Relaxed structures: I41/amd YVO4(100) on P63/mmc GaS(0001)

1 cell of YVO4(100) on 4 of GaS(0001), with [001] along [1-100]; the film is strained by +0.7% and −1.4% in the plane and +0.5% along its normal. The learned potential PET-MAD placed the film on the substrate, for up to three pairs of terminations. DFT then relaxed up to 6 Å on each side of the interface, with the rest of the substrate held and the rest of the film rigid, and the same atoms of each slab alone.

The interface (24 Ga, 48 O, 24 S, 12 V and 12 Y atoms), relaxed in r2SCAN+rVV10:
120
Lattice="0 6.198 0 -7.1568 0 0 0 0 56" pbc="T T F"
S -3.578 2.069 6.659
S 0 2.069 6.659
S -5.368 5.168 6.659
S -1.789 5.168 6.659
Ga -5.368 1.036 7.739
Ga -1.789 1.036 7.739
Ga -3.579 4.135 7.739
Ga 0 4.135 7.739
Ga -5.366 1.032 10.185
Ga -1.787 1.032 10.185
Ga -7.155 4.131 10.185
Ga -3.576 4.131 10.185
S -3.578 2.066 11.261
S 0 2.066 11.261
S -5.368 5.165 11.261
S -1.789 5.165 11.261
S -5.368 1.033 14.412
S -1.789 1.033 14.412
S -3.578 4.132 14.412
S 0 4.132 14.412
Ga -3.578 2.066 15.486
Ga 0 2.066 15.486
Ga -5.368 5.165 15.486
Ga -1.789 5.165 15.486
Ga -3.578 2.066 17.923
Ga 0 2.066 17.923
Ga -5.368 5.165 17.923
Ga -1.789 5.165 17.923
S -5.368 1.033 18.996
S -1.789 1.033 18.996
S -3.578 4.132 18.996
S 0 4.132 18.996
S -3.578 2.066 22.148
S 0 2.066 22.148
S -5.368 5.165 22.148
S -1.789 5.165 22.148
Ga -5.368 1.041 23.231
Ga -1.789 1.041 23.231
Ga -3.578 4.128 23.213
Ga 0 4.127 23.208
Ga -7.156 4.15 25.627
Ga -3.578 4.149 25.636
Ga -5.37 1.039 25.685
Ga -1.786 1.039 25.684
S -5.372 5.156 26.69
S -1.784 5.156 26.689
S -3.578 2.092 26.764
S 0 2.096 26.765
O -3.579 5.192 29.028
O -0.004 5.968 29.005
O -5.847 3.696 30.136
O -1.315 3.696 30.141
V -3.582 0.142 30.229
O -4.895 1.263 30.163
O -2.268 1.262 30.169
V -0.002 4.819 30.208
Y -0.003 1.688 30.296
Y -3.581 3.27 30.315
O -3.586 5.293 31.596
O -7.155 5.857 31.581
O -0.002 2.165 32.501
O -3.584 2.79 32.507
Y -0.003 0.149 33.811
O -4.902 0.631 33.837
O -2.263 0.623 33.824
V -3.579 1.699 33.826
V -0.007 3.255 33.821
O -5.842 4.325 33.832
O -1.322 4.332 33.819
Y -3.583 4.805 33.819
O -0.025 2.178 35.138
O -3.561 2.78 35.137
O -3.596 5.273 36.06
O -7.146 5.88 36.06
V -3.573 0.154 37.382
O -4.889 1.224 37.379
O -2.258 1.246 37.385
Y -0.002 1.702 37.383
Y -3.586 3.254 37.384
O -5.854 3.733 37.38
O -1.329 3.711 37.387
V -0.013 4.803 37.384
O -3.603 5.277 38.707
O -7.139 5.879 38.706
O -0.017 2.174 39.629
O -3.568 2.781 39.63
O -2.276 0.634 40.949
O -1.31 4.323 40.948
Y -0.007 0.155 40.953
O -4.907 0.612 40.957
V -3.591 1.704 40.953
V -7.152 3.253 40.951
O -5.837 4.344 40.954
Y -3.581 4.801 40.952
O -0.025 2.178 42.277
O -3.561 2.78 42.276
O -3.596 5.273 43.199
O -7.146 5.88 43.199
V -3.586 0.158 44.508
O -4.899 1.236 44.504
O -2.265 1.229 44.506
Y -0.004 1.712 44.535
Y -3.583 3.246 44.532
O -5.845 3.72 44.508
O -1.321 3.73 44.508
V 0 4.801 44.51
O -3.586 5.261 45.822
O -0.001 5.896 45.823
O -0.002 2.195 46.768
O -3.583 2.76 46.766
Y -0.007 0.181 48.009
Y -3.585 4.771 48.007
O -4.89 0.588 48.205
O -2.278 0.586 48.2
V -3.583 1.718 48.152
V -0.004 3.236 48.155
O -5.856 4.37 48.212
O -1.311 4.367 48.2
O -0.008 2.076 49.341
O -3.583 2.877 49.339

The strained slab of I41/amd YVO4(100) alone (48 O, 12 V and 12 Y atoms), relaxed in r2SCAN+rVV10:
72
Lattice="0 6.198 0 -7.1568 0 0 0 0 33.6" pbc="T T F"
O -3.583 5.188 6.625
O -0.006 5.976 6.626
V -3.584 0.143 7.818
O -4.893 1.273 7.77
O -2.274 1.273 7.774
O -5.853 3.693 7.771
O -1.315 3.695 7.775
V -0.005 4.824 7.819
Y -0.005 1.679 7.954
Y -3.584 3.287 7.953
O -3.587 5.305 9.203
O -0.001 5.86 9.204
O -0.003 2.165 10.143
O -3.585 2.802 10.142
Y -0.004 0.151 11.437
Y -3.584 4.816 11.436
O -4.902 0.637 11.466
O -2.264 0.63 11.453
V -3.579 1.707 11.456
V -0.008 3.261 11.456
O -5.842 4.33 11.465
O -1.324 4.338 11.453
O -0.025 2.183 12.77
O -3.562 2.785 12.769
O -3.596 5.278 13.692
O -7.147 5.885 13.692
V -3.574 0.159 15.014
O -4.889 1.229 15.011
O -2.259 1.251 15.017
Y -0.003 1.708 15.015
Y -3.586 3.259 15.015
O -5.854 3.738 15.012
O -1.33 3.716 15.019
V -0.013 4.808 15.015
O -3.604 5.282 16.339
O -7.14 5.884 16.338
O -0.018 2.179 17.261
O -3.569 2.786 17.262
Y -0.008 0.16 18.585
O -4.908 0.618 18.589
O -2.276 0.639 18.581
V -3.592 1.709 18.585
V -7.152 3.258 18.583
O -5.837 4.349 18.586
O -1.311 4.328 18.58
Y -3.581 4.806 18.584
O -0.025 2.183 19.908
O -3.562 2.785 19.907
O -3.596 5.278 20.83
O -7.147 5.885 20.831
V -3.586 0.163 22.14
O -4.899 1.241 22.136
O -2.266 1.234 22.138
O -5.846 3.725 22.14
O -1.322 3.735 22.14
V -0.001 4.806 22.142
Y -0.005 1.717 22.167
Y -3.583 3.251 22.164
O -3.586 5.266 23.454
O -0.001 5.901 23.455
O -0.002 2.2 24.4
O -3.583 2.765 24.398
Y -0.008 0.186 25.641
Y -3.585 4.776 25.639
O -4.89 0.593 25.837
O -2.279 0.591 25.832
V -3.583 1.723 25.784
V -0.005 3.241 25.787
O -5.856 4.375 25.844
O -1.311 4.372 25.831
O -0.009 2.082 26.973
O -3.583 2.882 26.971
